Relaxed structures: Pm-3m CuAu3(100) on P6/mmm YSi2(10-10)

1 cell of CuAu3(100) on 1 of YSi2(10-10), with [001] along [0001]; the film is strained by +1.7% and −0.6% in the plane and −0.6% along its normal. The learned potential PET-MAD placed the film on the substrate, for up to three pairs of terminations. DFT then relaxed up to 6 Å on each side of the interface, with the rest of the substrate held and the rest of the film rigid, and the same atoms of each slab alone.

The interface (9 Au, 3 Cu, 8 Si and 4 Y atoms), relaxed in r2SCAN+rVV10:
24
Lattice="3.9753 0 0 0 4.0667 0 0 0 38.4" pbc="T T F"
Si 1.988 4.065 7.199
Y 0.001 2.034 8.284
Si 1.989 4.065 9.476
Si 1.989 2.03 10.678
Y 3.974 4.066 11.879
Si 1.988 2.033 12.994
Si 1.988 0 14.168
Y 0 2.036 15.253
Si 1.987 0.007 16.468
Si 1.986 2.041 17.605
Y 3.974 0.009 18.7
Si 1.986 2.042 19.898
Cu 1.985 0.011 21.246
Au 3.973 2.046 21.242
Au 3.972 0.014 23.258
Au 1.984 2.047 23.313
Cu 1.984 0.015 25.259
Au 3.971 2.048 25.259
Au 3.972 0.015 27.237
Au 1.983 2.049 27.235
Au 3.97 2.047 29.21
Cu 1.983 0.018 29.251
Au 3.972 0.013 31.163
Au 1.984 2.047 31.182

The slab of P6/mmm YSi2(10-10) alone (8 Si and 4 Y atoms), relaxed in r2SCAN+rVV10:
12
Lattice="3.9753 0 0 0 4.0667 0 0 0 25.92" pbc="T T F"
Si 1.988 4.065 6.581
Y 0.001 2.034 7.666
Si 1.989 4.065 8.858
Si 1.989 2.03 10.059
Y 3.974 4.066 11.261
Si 1.988 2.033 12.376
Si 1.988 0 13.55
Y 0 2.034 14.626
Si 1.988 0.001 15.83
Si 1.987 2.035 17.013
Y 3.975 0.002 18.169
Si 1.987 2.035 19.271

The strained slab of Pm-3m CuAu3(100) alone (9 Au and 3 Cu atoms), relaxed in r2SCAN+rVV10:
12
Lattice="3.9753 0 0 0 4.0667 0 0 0 23.04" pbc="T T F"
Au 3.97 2.05 6.574
Cu 1.982 0.018 6.782
Au 3.969 0.017 8.594
Au 1.982 2.051 8.584
Cu 1.982 0.019 10.563
Au 3.97 2.051 10.571
Au 3.971 0.018 12.555
Au 1.983 2.052 12.554
Au 3.969 2.05 14.528
Cu 1.983 0.021 14.569
Au 3.971 0.016 16.481
Au 1.983 2.05 16.5

The interface (9 Au, 3 Cu, 8 Si and 4 Y atoms), relaxed in r2SCAN+rVV10:
24
Lattice="3.9753 0 0 0 4.0667 0 0 0 38.4" pbc="T T F"
Si 1.988 4.065 7.078
Y 0.001 2.034 8.163
Si 1.989 4.065 9.356
Si 1.989 2.03 10.557
Y 3.974 4.066 11.758
Si 1.988 2.033 12.873
Si 1.988 0 14.047
Y 0 2.034 15.144
Si 1.987 0.002 16.355
Si 1.987 2.036 17.5
Y 3.974 0.003 18.582
Si 1.987 2.037 19.769
Au 1.986 0.004 21.234
Au 3.974 2.037 21.234
Au 3.974 0.004 23.276
Cu 1.986 2.038 23.314
Au 1.986 0.004 25.259
Au 3.973 2.037 25.256
Au 3.974 0.004 27.229
Cu 1.983 2.039 27.247
Au 1.987 0.003 29.239
Au 3.974 2.036 29.228
Cu 1.988 2.037 31.047
Au 3.974 0 31.271

The strained slab of Pm-3m CuAu3(100) alone (9 Au and 3 Cu atoms), relaxed in r2SCAN+rVV10:
12
Lattice="3.9753 0 0 0 4.0667 0 0 0 23.04" pbc="T T F"
Au 1.986 0.002 6.54
Au 3.974 2.034 6.559
Au 3.973 0.002 8.511
Cu 1.985 2.038 8.472
Au 1.986 0.004 10.484
Au 3.973 2.037 10.485
Au 0 0.004 12.459
Cu 1.984 2.039 12.477
Au 1.988 0.003 14.469
Au 3.975 2.036 14.458
Cu 1.989 2.038 16.277
Au 0 0.001 16.5
